Relaxed point defects in MgC2 (P42/mnm)

Each is one defect in a periodic cell, named by the atoms that it adds and removes. Nearby atoms may have rearranged, and its site needn't be the most stable one. Unless it was free, the lattice is the bulk crystal's, which may come from another functional.

One Mg vacancy (C40Mg19, charge -1, atomic moments summing to 0.7 μB), loosely relaxed in r2SCAN:
59
Lattice="0 0 -9.8691 3.9364 7.8727 -4.9346 7.8727 -3.9364 -4.9346" pbc="T T T"
Mg 10.139 2.291 -17.353
Mg 7.685 0.208 -14.806
C 9.444 1.466 -14.81
C 6.365 2.385 -14.8
C 10.324 2.352 -14.798
Mg 7.68 4.107 -14.807
C 5.5 5.424 -14.806
C 6.388 6.302 -14.802
Mg 6.038 -1.851 -12.362
C 8.252 -0.536 -12.374
C 3.497 0.443 -12.359
C 7.473 -3.481 -12.289
C 4.424 -0.391 -12.328
C 7.409 0.384 -12.338
Mg 5.858 1.922 -12.28
Mg 10.142 2.296 -12.253
C 4.389 3.531 -12.322
C 8.363 3.52 -12.329
C 7.415 4.331 -12.331
C 3.565 4.469 -12.349
Mg 5.764 5.733 -12.319
C 4.404 7.431 -12.282
Mg 7.866 -3.917 -9.87
C 5.454 -2.465 -9.873
C 6.352 -1.6 -9.867
Mg 7.954 -0.18 -9.874
Mg 3.9 0.04 -9.88
C 1.699 1.334 -9.878
C 5.475 1.528 -9.876
C 9.327 1.457 -9.875
C 2.486 2.31 -9.872
C 10.207 2.346 -9.865
C 6.377 2.392 -9.863
Mg 8.015 3.819 -9.866
Mg 3.743 4.151 -9.87
C 5.439 5.499 -9.874
C 6.344 6.357 -9.865
C 7.477 -3.478 -7.459
Mg 5.819 1.886 -7.461
Mg 6.051 -1.839 -7.38
C 8.254 -0.53 -7.366
C 4.426 -0.39 -7.414
C 3.497 0.442 -7.393
C 7.405 0.384 -7.41
Mg 1.726 1.691 -7.406
C 4.388 3.531 -7.413
C 8.372 3.532 -7.404
C 7.427 4.345 -7.413
C 3.57 4.474 -7.397
Mg 5.773 5.743 -7.417
C 4.41 7.435 -7.45
C 5.431 -2.362 -4.942
C 6.29 -1.456 -4.932
Mg 4.121 -0.203 -4.933
C 5.493 1.492 -4.943
C 1.498 1.596 -4.941
C 2.366 2.493 -4.931
Mg 3.722 4.175 -4.937
Mg 1.732 1.702 -2.475

One C vacancy (C39Mg20, charge +2), loosely relaxed in r2SCAN:
59
Lattice="0 0 -9.8691 3.9364 7.8727 -4.9346 7.8727 -3.9364 -4.9346" pbc="T T T"
Mg 9.785 1.835 -17.192
Mg 7.429 0.108 -15.073
C 10.363 2.068 -14.833
C 6.436 2.3 -14.797
Mg 7.79 3.983 -14.839
C 5.48 5.417 -14.754
C 6.367 6.297 -14.792
Mg 4.142 7.446 -14.762
C 9.834 1.006 -14.388
C 9.3 -0.186 -13.87
C 8.306 0.024 -12.921
C 7.695 -3.282 -12.512
C 4.509 7.523 -12.483
Mg 5.978 -1.863 -12.386
C 8.455 3.551 -12.385
C 4.274 -0.435 -12.299
C 3.418 0.476 -12.329
Mg 5.669 1.632 -12.306
Mg 10.22 2.289 -12.31
C 4.369 3.396 -12.309
C 7.476 4.326 -12.329
C 3.573 4.362 -12.335
Mg 5.744 5.657 -12.309
C 7.32 0.141 -12.143
Mg 4.041 7.651 -10.078
C 5.474 -2.475 -9.872
Mg 7.707 0.091 -9.923
C 5.301 1.573 -9.9
C 9.282 1.565 -9.891
C 10.275 2.318 -9.863
C 5.492 5.542 -9.908
C 6.295 6.494 -9.918
C 6.287 -1.533 -9.767
Mg 4.216 -0.332 -9.849
C 6.217 2.42 -9.842
Mg 7.97 3.705 -9.8
Mg 4.165 3.905 -9.784
C 3.59 0.567 -7.536
Mg 5.978 5.898 -7.461
Mg 5.693 -2.171 -7.362
C 4.422 -0.36 -7.422
C 8.431 -0.352 -7.351
C 7.548 0.53 -7.422
Mg 5.799 1.859 -7.435
Mg 2.007 2.052 -7.413
C 4.504 3.567 -7.364
C 7.536 4.382 -7.408
C 7.523 -3.401 -7.269
C 8.429 3.513 -7.325
C 3.776 4.579 -7.297
C 4.505 7.553 -7.256
C 1.374 1.582 -5.078
C 2.236 2.491 -5.087
C 6.136 -1.533 -4.992
Mg 4.1 -0.178 -4.998
C 5.323 -2.474 -4.923
C 5.487 1.487 -4.911
Mg 3.81 4.001 -4.948
Mg 1.831 1.889 -2.819

One C vacancy (C39Mg20, charge +4), loosely relaxed in r2SCAN:
59
Lattice="0 0 -9.8691 3.9364 7.8727 -4.9346 7.8727 -3.9364 -4.9346" pbc="T T T"
Mg 9.605 1.817 -17.294
C 6.207 2.518 -14.899
C 5.351 5.413 -14.908
C 6.244 6.285 -14.89
Mg 7.475 0.332 -14.787
C 9.255 1.651 -14.78
C 10.173 2.5 -14.839
Mg 7.861 3.923 -14.793
C 7.562 -3.412 -12.531
Mg 5.947 -1.944 -12.457
C 7.279 0.561 -12.394
C 7.402 4.306 -12.399
C 4.401 -0.368 -12.288
C 8.061 -0.408 -12.338
Mg 9.513 1.665 -12.324
Mg 6.002 2.272 -12.279
C 8.303 3.444 -12.337
C 3.418 4.449 -12.252
Mg 6.046 5.992 -12.347
C 4.333 3.6 -12.234
C 3.549 0.534 -12.122
Mg 4.137 -0.492 -9.982
C 6.417 2.325 -10.011
Mg 3.64 4.548 -9.993
C 5.42 -2.41 -9.87
C 9.34 1.418 -9.893
C 10.244 2.275 -9.903
Mg 8.156 3.67 -9.948
C 6.359 6.494 -9.887
C 6.258 -1.487 -9.823
Mg 7.836 -0.067 -9.758
C 5.376 5.727 -9.835
Mg 4.019 7.762 -9.788
C 5.417 1.983 -9.355
C 4.378 1.823 -8.417
C 3.645 2.971 -8.041
C 4.152 0.568 -7.839
C 3.107 4.037 -7.683
C 0.704 -0.211 -7.601
C 4.099 -0.615 -7.453
C 8.301 3.555 -7.481
C 7.424 4.446 -7.471
Mg 6.195 6.243 -7.484
Mg 5.642 -2.275 -7.352
C 7.437 -3.472 -7.319
C 7.606 0.479 -7.33
Mg 6.422 2.264 -7.288
C 8.399 -0.481 -7.243
Mg 1.539 1.941 -7.141
C 5.358 1.601 -5.082
C 5.48 -2.437 -5.002
C 6.237 -1.444 -4.97
Mg 4.221 -0.233 -5.022
Mg 4.05 7.472 -5
C 1.433 1.568 -4.942
C 2.32 2.448 -4.944
Mg 3.766 4.011 -4.756
Mg 1.844 1.798 -2.665
C 0.58 -0.266 -2.388

One C vacancy (C39Mg20, charge -2), loosely relaxed in r2SCAN:
59
Lattice="0 0 -9.8691 3.9364 7.8727 -4.9346 7.8727 -3.9364 -4.9346" pbc="T T T"
Mg 10.031 2.184 -17.31
Mg 8.343 -0.395 -14.8
C 9.441 1.508 -14.796
C 6.265 2.44 -14.799
C 10.251 2.459 -14.802
Mg 7.913 3.91 -14.802
C 5.502 5.429 -14.805
C 6.306 6.385 -14.812
C 3.507 0.432 -12.411
C 3.524 4.419 -12.361
C 7.51 -3.441 -12.344
Mg 6.113 -1.75 -12.331
C 4.423 -0.414 -12.345
C 8.32 -0.412 -12.256
C 7.4 0.431 -12.319
Mg 5.701 1.753 -12.345
Mg 10.045 2.199 -12.298
C 4.318 3.457 -12.327
C 8.37 3.56 -12.333
C 7.406 4.35 -12.339
Mg 5.72 5.698 -12.304
C 4.362 7.403 -12.308
Mg 7.743 -3.77 -9.873
C 5.561 -2.425 -9.876
C 6.485 -1.582 -9.864
Mg 8.167 -0.1 -9.865
Mg 0.237 0.39 -9.877
Mg 3.466 0.412 -9.87
C 5.373 1.572 -9.869
C 9.564 1.673 -9.874
C 1.984 1.992 -9.868
C 6.338 2.369 -9.866
C 10.403 2.608 -9.87
Mg 3.741 3.558 -9.859
Mg 7.882 3.945 -9.867
C 5.354 5.286 -9.87
C 6.189 6.224 -9.865
Mg 1.96 1.963 -7.677
C 8.341 -0.391 -7.472
C 7.514 -3.438 -7.403
Mg 6.105 -1.758 -7.402
C 4.416 -0.416 -7.378
C 7.406 0.435 -7.427
Mg 5.706 1.756 -7.402
C 4.314 3.454 -7.397
C 8.361 3.548 -7.398
C 7.4 4.341 -7.401
C 3.521 4.418 -7.375
Mg 5.718 5.695 -7.434
C 4.37 7.408 -7.428
C 3.486 0.415 -7.33
C 5.482 -2.35 -4.939
C 6.448 -1.554 -4.937
Mg 3.655 0.117 -4.934
C 1.549 1.525 -4.947
C 5.334 1.605 -4.942
C 2.403 2.431 -4.927
Mg 4.087 3.782 -4.93
Mg 1.985 1.987 -2.196

One C vacancy (C39Mg20, charge +3, atomic moments summing to 0.5 μB), loosely relaxed in r2SCAN:
59
Lattice="0 0 -9.8691 3.9364 7.8727 -4.9346 7.8727 -3.9364 -4.9346" pbc="T T T"
Mg 9.763 1.822 -17.312
Mg 7.355 0.184 -15.082
C 10.394 2.097 -14.857
C 6.391 2.349 -14.779
Mg 7.732 4.043 -14.814
C 5.49 5.413 -14.759
C 6.377 6.293 -14.785
Mg 4.14 7.426 -14.761
C 9.867 1.035 -14.442
C 9.399 -0.153 -13.853
C 8.376 0.059 -12.96
C 7.687 -3.268 -12.517
C 4.531 7.56 -12.493
Mg 5.822 -2.06 -12.379
C 8.436 3.534 -12.382
C 3.564 4.384 -12.352
C 4.317 -0.425 -12.305
C 3.444 0.471 -12.328
Mg 5.664 1.68 -12.265
C 4.368 3.427 -12.285
C 7.469 4.325 -12.325
Mg 5.764 5.694 -12.296
C 7.382 0.203 -12.199
Mg 10.208 2.295 -12.236
Mg 4.018 7.716 -10.103
C 5.472 -2.483 -9.864
Mg 4.227 -0.343 -9.856
Mg 7.703 0.06 -9.866
C 5.344 1.536 -9.885
C 9.25 1.556 -9.911
C 5.48 5.552 -9.891
C 6.275 6.51 -9.906
C 6.303 -1.553 -9.799
C 10.237 2.315 -9.843
C 6.24 2.406 -9.834
Mg 7.95 3.739 -9.84
Mg 4.232 3.846 -9.825
C 3.6 0.537 -7.526
Mg 5.763 1.828 -7.455
Mg 5.966 5.895 -7.462
Mg 5.682 -2.202 -7.356
C 4.442 -0.383 -7.432
C 7.557 0.531 -7.416
Mg 2.001 1.965 -7.366
C 4.473 3.549 -7.396
C 7.544 4.391 -7.414
C 7.513 -3.418 -7.271
C 8.43 -0.362 -7.318
C 8.447 3.532 -7.325
C 3.729 4.549 -7.301
C 4.492 7.534 -7.258
C 1.371 1.615 -5.06
C 2.247 2.509 -5.055
C 6.144 -1.514 -4.967
Mg 4.097 -0.173 -4.989
C 5.329 -2.454 -4.923
C 5.453 1.522 -4.901
Mg 3.913 3.908 -4.949
Mg 1.83 1.866 -2.79

One C vacancy (C39Mg20, charge +5, atomic moments summing to 0.5 μB), loosely relaxed in r2SCAN:
59
Lattice="0 0 -9.8691 3.9364 7.8727 -4.9346 7.8727 -3.9364 -4.9346" pbc="T T T"
Mg 9.637 1.834 -17.306
C 6.227 2.512 -14.902
C 5.354 5.395 -14.931
C 6.276 6.236 -14.88
Mg 7.505 0.32 -14.781
C 9.269 1.636 -14.776
C 10.169 2.503 -14.832
Mg 7.876 3.923 -14.787
C 7.549 -3.432 -12.557
Mg 5.944 -1.96 -12.485
Mg 6.025 2.304 -12.37
C 7.392 4.334 -12.377
C 4.402 -0.376 -12.29
C 8.044 -0.394 -12.334
C 7.26 0.576 -12.347
Mg 9.503 1.705 -12.306
C 8.287 3.465 -12.336
C 3.463 4.481 -12.259
Mg 5.947 5.915 -12.3
C 4.374 3.628 -12.214
C 3.545 0.525 -12.135
Mg 4.181 -0.581 -10.043
Mg 8.184 3.707 -9.957
Mg 3.636 4.588 -10.02
C 5.463 -2.443 -9.871
C 9.33 1.422 -9.892
C 10.233 2.28 -9.912
C 6.402 2.419 -9.933
C 6.357 6.512 -9.896
C 6.304 -1.522 -9.815
C 5.372 5.75 -9.83
Mg 3.989 7.79 -9.76
Mg 7.932 -0.163 -9.729
C 5.366 2.032 -9.363
C 4.3 1.837 -8.475
C 3.563 2.965 -8.09
C 4.113 0.583 -7.9
C 3.046 4.03 -7.699
C 0.686 -0.237 -7.604
C 4.153 -0.594 -7.492
C 8.33 3.569 -7.489
C 7.439 4.447 -7.486
Mg 6.176 6.218 -7.49
Mg 5.661 -2.288 -7.351
C 7.439 -3.493 -7.304
C 7.634 0.474 -7.336
Mg 6.493 2.267 -7.267
C 4.509 7.573 -7.311
C 8.42 -0.492 -7.234
Mg 1.463 1.91 -7.125
C 5.354 1.617 -5.084
C 5.471 -2.398 -5.016
C 6.224 -1.403 -4.981
Mg 4.07 7.444 -5.002
Mg 4.203 -0.197 -4.889
C 1.441 1.572 -4.935
C 2.331 2.45 -4.942
Mg 3.757 4.019 -4.712
Mg 1.805 1.747 -2.646

One interstitial Mg atom (C40Mg21, charge +2), relaxed in r2SCAN:
61
Lattice="0 0 -9.8691 3.9364 7.8727 -4.9346 7.8727 -3.9364 -4.9346" pbc="T T T"
Mg 9.666 1.796 -17.283
Mg 7.703 0.176 -14.792
C 9.394 1.528 -14.815
C 6.352 2.411 -14.812
C 10.329 2.358 -14.791
Mg 8.057 3.75 -14.791
C 6.552 6.276 -14.828
C 5.562 5.533 -14.652
C 7.496 -3.597 -12.496
Mg 5.982 -1.988 -12.437
C 4.403 -0.471 -12.368
C 7.429 0.418 -12.373
C 8.314 3.513 -12.369
C 8.425 -0.328 -12.279
C 3.484 0.375 -12.344
Mg 5.896 1.93 -12.343
Mg 9.844 2.001 -12.339
C 4.275 3.377 -12.262
C 3.372 4.24 -12.297
C 7.32 4.262 -12.29
C 4.3 7.223 -12.307
Mg 5.486 5.359 -12.102
Mg 4.479 -0.412 -10.109
C 5.602 -2.53 -9.921
C 6.461 -1.622 -9.939
Mg 7.91 -0.002 -9.871
C 5.571 1.421 -9.927
C 1.319 1.604 -9.901
C 10.178 2.517 -9.92
Mg 7.824 3.956 -9.875
C 6.28 6.355 -9.861
Mg 4.059 7.768 -9.873
C 9.425 1.525 -9.841
C 6.323 2.412 -9.829
Mg 3.945 3.828 -9.776
C 5.439 5.431 -9.841
C 2.31 2.342 -9.713
Mg 1.963 0.004 -8.635
C 4.314 -0.338 -7.554
Mg 5.844 -1.929 -7.503
C 7.408 -3.463 -7.441
C 8.255 -0.493 -7.415
C 7.438 0.451 -7.395
C 3.567 0.648 -7.378
Mg 6.103 2.156 -7.405
C 8.318 3.493 -7.395
C 4.506 3.635 -7.353
C 7.491 4.43 -7.416
Mg 6.011 6.031 -7.399
C 4.389 7.498 -7.407
C 3.598 4.493 -7.332
Mg 2.383 2.515 -7.163
Mg 7.328 -3.519 -5.177
C 5.347 -2.306 -5.018
C 6.21 -1.403 -4.98
Mg 3.814 0.104 -4.937
C 1.595 1.515 -4.939
C 5.413 1.586 -4.927
C 2.44 2.435 -4.9
Mg 3.95 4.024 -4.835
Mg 1.862 1.844 -2.471

One interstitial C atom (C41Mg20, charge +2), loosely relaxed in r2SCAN:
61
Lattice="0 0 -9.8691 3.9364 7.8727 -4.9346 7.8727 -3.9364 -4.9346" pbc="T T T"
Mg 9.643 1.799 -17.285
C 6.513 6.216 -14.876
Mg 7.6 0.281 -14.824
C 9.385 1.51 -14.817
C 10.319 2.336 -14.767
C 6.361 2.422 -14.844
Mg 7.795 4.049 -14.779
C 5.511 5.47 -14.813
Mg 5.693 -2.213 -12.438
C 4.433 -0.399 -12.399
C 7.462 0.606 -12.394
Mg 5.889 2.06 -12.368
C 4.407 3.593 -12.358
C 7.479 4.437 -12.356
Mg 5.693 5.682 -12.42
C 7.416 -3.525 -12.344
C 8.248 -0.354 -12.309
C 3.581 0.51 -12.292
Mg 9.666 1.814 -12.327
C 8.377 3.57 -12.335
C 3.482 4.429 -12.338
C 4.412 7.453 -12.317
Mg 4.385 -0.418 -10.149
C 5.622 1.4 -9.958
C 5.55 -2.442 -9.881
C 6.444 -1.566 -9.861
Mg 7.681 0.222 -9.851
C 9.431 1.48 -9.871
C 6.373 2.397 -9.899
C 10.296 2.379 -9.883
Mg 7.713 4.1 -9.931
Mg 3.745 4.229 -9.909
C 5.491 5.514 -9.906
C 6.448 6.315 -9.927
Mg 4.105 7.648 -9.754
C 1.663 1.335 -9.661
C 2.661 2.362 -9.706
C 2.801 1.271 -8.859
C 3.56 0.532 -7.967
Mg 6.086 2.167 -7.46
C 7.499 -3.417 -7.379
Mg 5.775 -2.076 -7.355
C 4.338 -0.291 -7.44
C 7.518 0.491 -7.416
C 8.316 3.513 -7.418
C 4.471 3.611 -7.433
C 3.542 4.445 -7.416
C 7.456 4.419 -7.448
Mg 5.72 5.742 -7.355
C 4.459 7.521 -7.384
C 8.351 -0.438 -7.346
Mg 1.302 1.775 -6.979
Mg 7.718 -3.825 -4.991
C 5.512 -2.428 -4.954
C 5.521 1.501 -5.037
C 2.522 2.31 -4.964
Mg 3.761 4.135 -4.979
C 6.398 -1.547 -4.938
C 1.724 1.347 -4.907
Mg 4.024 -0.029 -4.831
Mg 1.824 1.805 -2.575

One interstitial C atom (C41Mg20, charge +4), loosely relaxed in r2SCAN:
61
Lattice="0 0 -9.8691 3.9364 7.8727 -4.9346 7.8727 -3.9364 -4.9346" pbc="T T T"
Mg 9.596 1.786 -17.355
C 9.406 1.608 -14.83
C 6.343 2.334 -14.815
C 10.283 2.5 -14.829
Mg 7.707 0.233 -14.719
Mg 8.053 3.692 -14.714
C 5.46 5.489 -14.717
C 5.759 6.629 -14.346
C 7.443 -3.514 -12.414
C 7.4 0.493 -12.352
C 4.303 3.464 -12.378
C 3.459 4.388 -12.364
Mg 5.6 -2.317 -12.296
C 4.246 -0.62 -12.261
C 8.385 -0.27 -12.338
C 3.462 0.354 -12.257
Mg 9.763 1.848 -12.253
Mg 5.998 2.091 -12.26
C 8.362 3.454 -12.343
C 7.378 4.217 -12.347
Mg 5.633 5.356 -12.157
Mg 4.495 -0.272 -10.057
Mg 11.258 4.208 -10.05
Mg 7.75 0.081 -9.953
C 5.29 5.603 -9.955
C 6.26 6.393 -9.957
C 5.45 -2.449 -9.854
C 5.634 1.465 -9.875
C 9.348 1.488 -9.857
C 6.386 2.457 -9.864
C 10.11 2.473 -9.856
Mg 7.989 3.855 -9.949
Mg 3.605 4.242 -9.915
C 6.38 -1.613 -9.836
C 2.411 2.398 -9.793
Mg 7.863 -3.844 -9.741
C 2.107 1.257 -9.429
C 1.965 0.012 -8.638
C 3.217 -0.125 -7.856
C 0.716 0.154 -7.854
C 4.35 -0.454 -7.488
Mg 6.144 2.138 -7.497
Mg 5.826 5.899 -7.541
Mg 6.194 -1.635 -7.359
C 8.399 -0.442 -7.353
C 7.503 0.43 -7.393
C 4.418 3.481 -7.427
C 8.228 3.49 -7.377
C 3.583 4.413 -7.442
C 7.344 4.373 -7.369
C 7.564 -3.324 -7.324
C 4.418 7.517 -7.316
Mg 2.242 2.526 -7.215
C 5.471 1.438 -4.996
C 1.616 1.495 -5.016
C 2.592 2.277 -5.008
Mg 4.28 3.639 -4.981
C 5.432 -2.328 -4.898
C 6.364 -1.494 -4.906
Mg 3.951 -0.088 -4.816
Mg 2.06 1.984 -2.587

One interstitial C atom (C41Mg20, charge -2), loosely relaxed in r2SCAN:
61
Lattice="0 0 -9.8691 3.9364 7.8727 -4.9346 7.8727 -3.9364 -4.9346" pbc="T T T"
Mg 9.634 1.847 -17.25
C 10.375 2.401 -14.851
Mg 8.059 -0.123 -14.813
C 9.522 1.49 -14.817
C 6.29 2.477 -14.778
Mg 7.422 4.338 -14.816
C 5.518 5.638 -14.753
C 6.335 6.636 -14.269
C 7.557 -3.545 -12.395
Mg 5.765 -2.261 -12.367
C 7.482 0.467 -12.358
Mg 5.664 1.679 -12.374
Mg 9.784 1.862 -12.401
C 8.385 3.473 -12.364
Mg 5.615 5.404 -12.367
C 4.444 -0.493 -12.32
C 8.485 -0.28 -12.333
C 3.53 0.359 -12.343
C 4.286 3.407 -12.279
C 7.459 4.313 -12.331
C 3.509 4.387 -12.345
Mg 7.802 -3.795 -9.999
C 6.423 -1.624 -9.953
C 1.43 1.688 -10
C 5.436 -2.396 -9.888
Mg 8.086 -0.181 -9.896
C 5.517 1.511 -9.906
C 9.448 1.512 -9.869
C 6.313 2.471 -9.857
C 10.251 2.472 -9.893
Mg 4.026 3.864 -9.851
Mg 7.64 4.169 -9.876
C 5.472 5.468 -9.933
C 6.338 6.369 -9.921
Mg 4.282 -0.255 -9.809
C 2.387 2.467 -9.818
C 2.137 -0.427 -8.044
C 0.852 -0.036 -7.703
C 7.372 -3.446 -7.461
C 3.31 0.312 -7.476
Mg 5.569 -2.161 -7.443
C 8.427 -0.427 -7.448
C 4.529 -0.274 -7.446
C 7.617 0.525 -7.4
Mg 5.717 1.617 -7.351
Mg 2.284 2.257 -7.373
C 4.417 3.442 -7.409
C 8.34 3.607 -7.435
C 3.621 4.414 -7.395
C 7.449 4.485 -7.436
C 4.359 7.517 -7.433
Mg 5.712 5.807 -7.139
Mg 4.028 -0.065 -5.182
Mg 7.685 -3.723 -5.013
C 5.435 -2.352 -4.974
C 6.355 -1.505 -4.912
C 1.57 1.597 -4.929
C 5.441 1.558 -4.919
C 2.429 2.511 -4.927
Mg 3.839 4.261 -4.893
Mg 1.848 1.749 -2.474

One interstitial C atom (C41Mg20, charge +3, atomic moments summing to 0.6 μB), loosely relaxed in r2SCAN:
61
Lattice="0 0 -9.8691 3.9364 7.8727 -4.9346 7.8727 -3.9364 -4.9346" pbc="T T T"
Mg 9.644 1.801 -17.288
C 6.504 6.225 -14.869
Mg 7.589 0.287 -14.835
C 9.427 1.454 -14.809
C 6.365 2.423 -14.848
Mg 7.782 4.066 -14.765
C 5.502 5.479 -14.794
C 10.334 2.312 -14.739
Mg 5.697 -2.208 -12.453
C 7.412 -3.538 -12.356
C 4.434 -0.388 -12.404
C 7.452 0.622 -12.408
Mg 5.849 2.02 -12.368
C 7.493 4.471 -12.359
Mg 5.656 5.64 -12.405
C 8.244 -0.334 -12.326
C 3.583 0.524 -12.296
Mg 9.662 1.817 -12.309
C 4.377 3.558 -12.317
C 8.383 3.591 -12.337
C 3.447 4.391 -12.312
C 4.405 7.435 -12.329
Mg 4.407 -0.452 -10.185
C 6.478 6.34 -9.954
C 5.563 -2.456 -9.879
C 6.46 -1.581 -9.858
C 5.596 1.395 -9.935
C 9.415 1.452 -9.868
C 6.345 2.396 -9.892
C 10.279 2.352 -9.881
Mg 11.614 4 -9.911
Mg 7.718 4.095 -9.942
Mg 3.811 4.249 -9.856
C 5.522 5.538 -9.918
Mg 7.66 0.229 -9.845
C 1.648 1.385 -9.683
C 2.612 2.372 -9.715
Mg 4.105 7.642 -9.735
C 2.794 1.272 -8.86
C 3.525 0.532 -7.989
C 4.304 -0.301 -7.45
Mg 6.17 2.254 -7.452
C 7.542 -3.404 -7.352
Mg 5.808 -2.095 -7.357
C 8.333 -0.445 -7.353
C 7.501 0.488 -7.412
C 8.327 3.523 -7.409
C 4.483 3.62 -7.446
C 7.472 4.434 -7.443
C 3.551 4.453 -7.415
Mg 5.741 5.751 -7.354
C 4.508 7.539 -7.352
Mg 1.223 1.788 -6.93
C 5.523 1.504 -5.063
C 5.52 -2.43 -4.961
C 2.532 2.297 -4.988
Mg 3.753 4.127 -5.001
C 6.422 -1.563 -4.947
C 1.737 1.332 -4.923
Mg 4.027 -0.012 -4.806
Mg 1.843 1.839 -2.673

One interstitial C atom (C41Mg20, charge +1, atomic moments summing to 0.5 μB), loosely relaxed in r2SCAN:
61
Lattice="0 0 -9.8691 3.9364 7.8727 -4.9346 7.8727 -3.9364 -4.9346" pbc="T T T"
Mg 9.65 1.808 -17.281
C 6.509 6.191 -14.875
Mg 7.652 0.248 -14.795
C 9.393 1.537 -14.808
C 6.381 2.411 -14.828
C 10.322 2.37 -14.792
Mg 7.774 4.061 -14.793
C 5.5 5.455 -14.824
Mg 5.715 -2.221 -12.39
C 4.465 -0.419 -12.378
C 7.473 0.571 -12.377
Mg 5.752 1.889 -12.367
C 4.429 3.595 -12.355
Mg 5.739 5.725 -12.409
C 7.471 -3.485 -12.349
C 8.299 -0.358 -12.29
C 3.608 0.488 -12.317
Mg 9.674 1.829 -12.33
C 8.391 3.586 -12.337
C 3.529 4.459 -12.345
C 7.523 4.484 -12.346
C 4.455 7.481 -12.311
Mg 4.341 -0.38 -10.07
C 5.546 -2.444 -9.891
C 6.444 -1.575 -9.855
Mg 7.728 0.179 -9.858
C 5.665 1.379 -9.942
C 9.458 1.488 -9.863
C 6.398 2.388 -9.896
C 10.307 2.402 -9.876
Mg 7.693 4.112 -9.908
Mg 3.712 4.215 -9.91
C 5.465 5.501 -9.891
C 6.424 6.3 -9.889
C 1.618 1.398 -9.761
C 2.577 2.388 -9.783
Mg 4.063 7.732 -9.794
C 2.79 1.249 -8.918
C 3.528 0.546 -8.033
Mg 5.915 1.968 -7.451
C 7.459 -3.414 -7.39
Mg 5.73 -2.036 -7.373
C 7.524 0.46 -7.405
C 8.326 3.528 -7.417
C 4.446 3.575 -7.42
C 3.543 4.44 -7.412
C 7.455 4.424 -7.444
Mg 5.709 5.738 -7.377
C 4.42 7.523 -7.397
C 8.384 -0.444 -7.336
C 4.3 -0.213 -7.35
Mg 1.507 1.798 -7.071
Mg 7.697 -3.762 -4.99
Mg 4.095 -0.116 -4.964
C 5.548 1.482 -4.988
Mg 3.759 4.132 -4.959
C 5.487 -2.41 -4.945
C 6.37 -1.525 -4.934
C 1.691 1.392 -4.906
C 2.503 2.342 -4.944
Mg 1.846 1.772 -2.473

One interstitial C atom (C41Mg20, charge -1, atomic moments summing to 0.5 μB), loosely relaxed in r2SCAN:
61
Lattice="0 0 -9.8691 3.9364 7.8727 -4.9346 7.8727 -3.9364 -4.9346" pbc="T T T"
Mg 9.662 1.863 -17.262
C 10.389 2.399 -14.856
Mg 8.032 -0.087 -14.817
C 9.528 1.495 -14.826
C 6.309 2.463 -14.772
Mg 7.479 4.296 -14.773
C 5.524 5.624 -14.807
C 6.326 6.543 -14.258
C 7.534 -3.554 -12.396
Mg 5.759 -2.246 -12.362
C 7.478 0.469 -12.363
Mg 5.671 1.687 -12.377
Mg 9.789 1.858 -12.412
C 8.426 3.495 -12.372
C 3.553 4.432 -12.357
C 4.427 -0.493 -12.29
C 8.478 -0.279 -12.332
C 3.525 0.37 -12.32
C 4.34 3.46 -12.299
C 7.498 4.326 -12.289
Mg 5.675 5.402 -12.232
Mg 7.781 -3.773 -9.968
C 6.444 -1.632 -9.959
C 1.417 1.683 -9.979
C 5.458 -2.404 -9.899
Mg 8.067 -0.149 -9.896
C 5.548 1.48 -9.919
C 9.461 1.515 -9.884
C 6.313 2.464 -9.862
C 10.247 2.487 -9.906
Mg 7.687 4.118 -9.851
C 5.475 5.46 -9.887
C 6.338 6.364 -9.887
Mg 4.293 -0.275 -9.819
C 2.384 2.455 -9.83
Mg 3.974 3.892 -9.841
C 2.099 -0.484 -8.079
C 0.797 -0.08 -7.747
Mg 5.594 -2.089 -7.458
C 4.478 -0.221 -7.477
C 3.22 0.242 -7.462
C 7.386 -3.411 -7.449
C 8.434 -0.433 -7.445
C 7.625 0.517 -7.41
Mg 5.757 1.635 -7.372
Mg 2.242 2.224 -7.372
C 4.399 3.411 -7.407
C 8.329 3.597 -7.428
C 3.614 4.388 -7.395
C 7.445 4.481 -7.399
C 4.353 7.533 -7.429
Mg 5.718 5.82 -7.227
Mg 3.989 -0.026 -5.163
Mg 7.619 -3.654 -5.035
C 5.42 -2.332 -4.969
C 6.338 -1.482 -4.939
C 5.462 1.543 -4.928
C 1.577 1.59 -4.947
C 2.43 2.505 -4.925
Mg 3.851 4.227 -4.918
Mg 1.848 1.756 -2.468
